Relaxed structures from a DFT study of interstitial H in amorphous In-Ga-Zn oxide (In:Ga:Zn = 10:1:1)

They can include metastable forms and reference structures, such as a clean host or a free molecule. Learned potentials proposed many of the starting structures, and made any amorphous part.

A periodic cell (Ga6HIn60O105Zn6, charge -1), relaxed in r2SCAN:
178
Lattice="13.3139 0 0 0 13.3139 0 0 0 13.3139" pbc="T T T"
O 12.525 2.176 0.081
O 2.439 4.856 0.093
Zn 10.817 5.71 0.149
O 1.838 7.731 0.059
In 13.026 7.847 0.1
In 6.234 3.412 0.235
O 8.711 10.716 0.179
In 6.297 6.731 0.256
O 1.913 2.381 0.542
In 6.805 9.659 0.589
O 12.716 5.668 0.75
In 10.322 9.622 0.731
O 4.932 8.433 0.942
O 6.213 11.662 0.869
In 8.211 12.653 0.946
O 10.097 0.254 0.973
In 2.974 9.619 0.975
O 4.669 2.289 1.051
O 4.922 5.424 1.206
In 13.169 11.382 1.178
In 3.063 6.486 1.335
In 0.536 1.128 1.413
O 9.631 3.167 1.623
Ga 8.498 4.691 1.633
O 10.006 5.801 1.943
In 3.016 3.46 1.998
O 1.444 10.559 2.109
O 7.009 3.614 2.25
O 7.437 6.276 2.244
O 11.446 10.801 2.201
O 12.761 8.036 2.282
O 6.991 0.433 2.394
O 2.793 8.167 2.604
O 3.925 10.666 2.634
O 12.923 13.091 2.59
O 9.556 9.062 2.679
In 5.386 12.146 2.686
O 2.242 5.246 2.807
O 6.739 9.372 2.805
In 11.957 5.827 2.872
In 10.838 12.794 2.927
In 5.682 2.022 2.958
O 12.1 3.588 3.106
O 4.26 0.467 3.224
In 5.88 5.25 3.242
O 8.895 11.959 3.19
O 1.634 1.965 3.293
Ga 10.359 2.914 3.275
In 4.82 8.715 3.311
In 8.814 7.22 3.397
O 4.421 3.667 3.548
In 11.507 9.171 3.594
In 1.108 7.855 3.77
Ga 2.329 10.733 3.823
O 10.036 1.236 3.967
O 4.732 6.784 4.085
In 8.134 10.215 4.138
O 10.748 7.091 4.212
Ga 2.821 0.814 4.255
O 13.289 6.237 4.348
In 7.899 0.147 4.363
O 6.449 11.734 4.501
O 1.986 12.463 4.532
In 0.205 3.084 4.552
O 9.556 3.977 4.571
In 3.236 5.391 4.731
O 0.878 9.775 4.726
O 6.706 1.895 4.797
O 3.834 9.874 5.032
O 11.418 12.374 4.981
O 6.92 5.272 5.057
Zn 7.738 3.559 5.245
O 8.399 8.316 5.2
In 0.086 12.68 5.33
O 1.649 4.223 5.468
O 2.151 7.126 5.506
O 11.372 9.52 5.633
O 12.929 1.413 5.779
O 3.459 1.539 5.784
In 10.623 0.729 6.058
O 12.397 4.154 6.08
Ga 10.579 4.271 6.115
In 10.424 7.702 6.208
In 5.461 10.925 6.243
O 8.591 0.373 6.332
O 4.257 4.303 6.326
H 9.55 10.849 6.314
O 8.575 10.855 6.307
In 0.469 5.859 6.37
In 5.431 1.772 6.504
In 3.188 8.619 6.602
Zn 2.753 3.13 6.665
In 13.095 9.627 6.802
In 5.838 5.451 6.879
O 9.932 5.767 6.879
O 10.252 2.694 7.045
O 6.94 3.296 7.119
O 5.839 12.98 7.098
O 12.49 7.423 7.216
In 7.354 8.662 7.208
O 0.301 11.718 7.233
O 4.391 7.162 7.419
In 12.615 2.355 7.772
O 1.567 9.225 7.791
O 4.104 10.437 7.838
In 7.897 12.432 7.859
O 11.388 0.453 8.007
O 1.415 2.891 7.989
O 7.215 6.53 7.98
O 9.381 8.325 7.973
O 1.631 6.001 8.157
In 8.526 2.718 8.315
In 2.144 11.152 8.436
O 2.813 13.092 8.423
O 4.555 1.837 8.457
O 12.432 4.171 8.814
In 9.225 6.202 8.774
Zn 12.855 12.669 8.832
Ga 3.318 6.599 8.88
O 12.032 9.667 8.943
Zn 10.07 9.831 8.988
In 4.831 13.051 9.058
O 4.821 5.36 9.233
O 9.316 11.601 9.211
O 8.499 0.852 9.254
In 12.459 7.594 9.305
In 2.197 1.516 9.361
O 6.77 8.817 9.35
O 6.566 11.764 9.43
O 0.081 1.177 9.55
O 9.51 4.148 9.529
In 1.145 4.497 9.549
Zn 10.327 0.06 9.697
In 5.009 3.327 9.759
In 5.121 9.982 9.785
In 6.149 6.915 9.934
O 3.776 8.283 9.895
O 7.074 3.157 10.047
O 10.781 6.745 10.161
O 0.982 11.348 10.203
O 2.871 3.446 10.293
In 11.391 3.809 10.547
O 4.01 11.62 10.514
O 2.34 6.216 10.586
O 11.82 12.396 10.641
O 8.091 6.308 10.657
In 12.521 10.402 10.935
In 7.348 1.206 10.995
O 9.746 9.631 10.981
In 8.111 10.986 10.984
O 5.286 0.746 11.052
O 0.099 8.285 11.075
O 10.893 1.733 11.165
O 0.004 4.213 11.304
In 2.236 8.266 11.317
O 2.07 0.882 11.355
In 8.352 4.291 11.368
In 12.854 0.79 11.571
In 9.36 7.716 11.601
In 3.638 5.066 11.732
O 5.256 6.421 11.782
O 6.244 10.246 11.786
In 2.254 12.099 11.775
O 4.883 3.355 11.943
O 7.665 12.787 12.096
In 5.424 12.168 12.208
O 10.306 4.287 12.309
O 2.503 10.103 12.369
In 3.636 1.574 12.594
O 8.027 2.407 12.582
O 12.356 9.991 13.044
O 10.855 7.694 13.144
O 7.864 8.019 13.108
O 0.481 12.843 13.109
In 10.24 2.106 13.226
O 7.629 4.995 13.247
O 3.705 12.842 13.188
In 0.486 4.017 13.25

A periodic cell (Ga6HIn60O105Zn6, charge -1), relaxed in HSE06:
178
Lattice="13.3139 0 0 0 13.3139 0 0 0 13.3139" pbc="T T T"
O 12.525 2.216 0.082
O 2.434 4.859 0.088
O 1.81 7.721 0.053
In 13.008 7.863 0.112
In 6.239 3.393 0.227
Zn 10.817 5.716 0.16
O 8.683 10.709 0.234
In 6.27 6.727 0.261
O 1.918 2.385 0.532
In 6.786 9.669 0.605
In 10.291 9.616 0.734
O 12.715 5.684 0.755
O 4.921 8.477 0.949
In 2.986 9.603 0.949
O 6.172 11.661 0.915
O 10.062 0.26 0.98
O 4.677 2.279 1.042
In 8.19 12.639 0.979
In 13.067 11.437 1.066
O 4.903 5.447 1.207
In 3.037 6.473 1.349
In 0.53 1.152 1.379
O 9.629 3.176 1.637
Ga 8.487 4.692 1.633
O 1.401 10.648 1.898
In 3.018 3.45 1.985
O 10.008 5.794 1.952
O 6.995 3.598 2.234
O 11.43 10.793 2.181
O 7.441 6.256 2.269
O 12.768 8.049 2.278
O 6.984 0.402 2.43
O 12.868 13.104 2.469
O 2.773 8.175 2.571
O 9.551 9.048 2.676
O 3.817 10.675 2.732
O 2.233 5.216 2.799
O 6.704 9.42 2.814
In 5.371 12.091 2.757
In 11.965 5.842 2.881
In 10.827 12.805 2.934
In 5.68 1.99 2.954
O 12.085 3.629 3.139
O 4.251 0.442 3.221
In 5.872 5.218 3.235
O 8.904 11.963 3.21
O 1.616 1.986 3.282
Ga 10.351 2.939 3.293
In 4.809 8.703 3.343
In 8.82 7.213 3.398
O 4.418 3.632 3.522
In 11.496 9.152 3.56
Ga 2.125 10.885 3.596
In 1.133 7.872 3.782
O 10.062 1.253 3.971
O 4.689 6.734 4
In 8.134 10.208 4.144
Ga 2.817 0.852 4.237
O 10.746 7.093 4.209
In 7.883 0.116 4.391
O 13.291 6.285 4.354
O 6.461 11.728 4.544
O 1.894 12.534 4.465
In 0.198 3.112 4.556
O 9.544 3.971 4.606
O 0.984 9.815 4.631
In 3.224 5.38 4.716
O 6.685 1.868 4.803
O 11.439 12.423 4.989
O 6.875 5.241 5.065
O 8.418 8.312 5.187
O 4.23 9.672 5.153
Zn 7.716 3.539 5.263
In 0.077 12.729 5.425
O 1.639 4.232 5.467
O 2.165 7.126 5.506
O 11.47 9.481 5.594
O 3.47 1.538 5.777
O 12.942 1.454 5.793
In 10.612 0.773 6.055
O 12.397 4.185 6.088
Ga 10.582 4.285 6.137
In 10.41 7.728 6.194
O 8.696 10.937 6.212
H 9.657 11.049 6.16
O 8.597 0.4 6.339
O 4.232 4.34 6.318
In 5.589 10.832 6.325
In 0.479 5.877 6.371
In 5.44 1.717 6.52
In 3.251 8.586 6.591
Zn 2.758 3.136 6.657
In 13.102 9.618 6.845
In 5.828 5.44 6.886
O 9.966 5.796 6.9
O 10.239 2.71 7.06
O 6.931 3.264 7.137
O 5.876 12.966 7.132
O 0.312 11.709 7.249
O 12.509 7.436 7.254
In 7.352 8.649 7.277
O 4.401 7.129 7.457
O 1.617 9.263 7.703
In 12.637 2.351 7.783
In 7.918 12.424 7.843
O 4.15 10.453 7.882
O 11.428 0.47 7.984
O 1.427 2.866 7.995
O 7.216 6.513 7.985
O 9.382 8.328 7.966
O 1.639 5.965 8.159
In 8.52 2.72 8.334
In 2.195 11.147 8.42
O 2.838 13.084 8.427
O 4.577 1.817 8.472
O 12.434 4.124 8.842
In 9.219 6.198 8.778
Zn 12.89 12.677 8.847
Ga 3.312 6.577 8.898
O 12.028 9.671 8.95
Zn 10.057 9.835 8.998
In 4.854 13.023 9.072
O 9.321 11.611 9.19
O 8.513 0.858 9.266
O 4.825 5.331 9.261
In 12.406 7.599 9.326
In 2.224 1.506 9.36
O 6.733 8.764 9.422
O 6.595 11.739 9.428
O 9.51 4.149 9.54
O 0.106 1.176 9.578
In 1.147 4.478 9.552
Zn 10.337 0.031 9.651
In 5.019 3.302 9.774
In 5.103 9.95 9.818
O 3.724 8.283 9.895
In 6.144 6.867 9.954
O 7.08 3.145 10.071
O 10.739 6.776 10.168
O 1.018 11.341 10.176
O 2.875 3.445 10.284
O 4.037 11.616 10.525
In 11.387 3.794 10.567
O 2.34 6.197 10.592
O 11.833 12.382 10.616
O 8.085 6.288 10.666
In 12.578 10.409 10.909
In 7.37 1.191 11.008
O 9.633 9.623 10.962
In 8.058 10.999 10.954
O 5.324 0.726 11.058
O 0.093 8.288 11.056
O 10.898 1.739 11.197
O 2.154 0.864 11.33
O 13.307 4.25 11.305
In 2.219 8.241 11.323
In 8.356 4.285 11.377
In 12.818 0.792 11.557
In 9.305 7.726 11.613
In 3.633 5.048 11.731
O 5.232 6.414 11.794
O 6.228 10.262 11.813
In 2.281 12.091 11.757
O 4.879 3.343 11.947
O 7.662 12.773 12.118
In 5.428 12.171 12.235
O 10.298 4.293 12.311
O 2.509 10.087 12.349
In 3.652 1.555 12.602
O 8.031 2.406 12.584
O 12.311 9.998 12.992
O 0.46 12.879 13.034
O 10.83 7.71 13.136
O 7.823 8.012 13.127
In 0.485 4.04 13.239
O 7.609 4.987 13.25
O 3.703 12.829 13.183
In 10.233 2.108 13.251
